Relaxed point defects in GaSi3Zn4Ir8 (P4/mmm)

Each is one defect in a periodic cell, named by the atoms that it adds and removes. Nearby atoms may have rearranged, and its site needn't be the most stable one. Unless it was free, the lattice is the bulk crystal's, which may come from another functional.

One interstitial H atom (Ga2HIr16Si6Zn8), relaxed in r2SCAN with the lattice free:
33
Lattice="5.8291 -5.8291 0 -11.6609 -0.0028 0 29.1524 0.007 -6.3432" pbc="T T T"
Si 20.413 -2.905 -6.313
Si 23.32 -2.904 -6.322
Si 20.414 0.002 -6.322
Ga 23.321 0.003 -6.321
Ir 16.014 -1.474 -4.978
Ir 21.846 -4.363 -4.898
Ir 16.011 -4.327 -4.916
Ir 18.973 -4.345 -4.915
Ir 24.802 -4.345 -4.923
Ir 13.162 -1.477 -4.916
Ir 18.954 -1.472 -4.898
Ir 21.844 -1.474 -4.837
Zn 11.713 -5.776 -3.177
Zn 14.573 -5.809 -3.177
Zn 17.499 -5.819 -3.177
Zn 20.357 -5.789 -3.177
Zn 14.534 -2.955 -3.177
Zn 17.529 -2.961 -3.177
Zn 8.735 -2.924 -3.177
Zn 11.68 -2.916 -3.177
H 16.024 -1.465 -3.177
Ir 10.185 -4.366 -1.457
Ir -1.478 -1.479 -1.518
Ir 7.294 -1.475 -1.457
Ir 1.48 -4.35 -1.431
Ir 4.351 -4.329 -1.439
Ir 7.312 -4.348 -1.439
Ir 1.501 -1.48 -1.439
Ir 4.354 -1.477 -1.377
Si -2.909 -2.911 -0.042
Si -0.002 -2.91 -0.033
Si -2.908 -0.004 -0.033
Ga -0.001 -0.003 -0.034
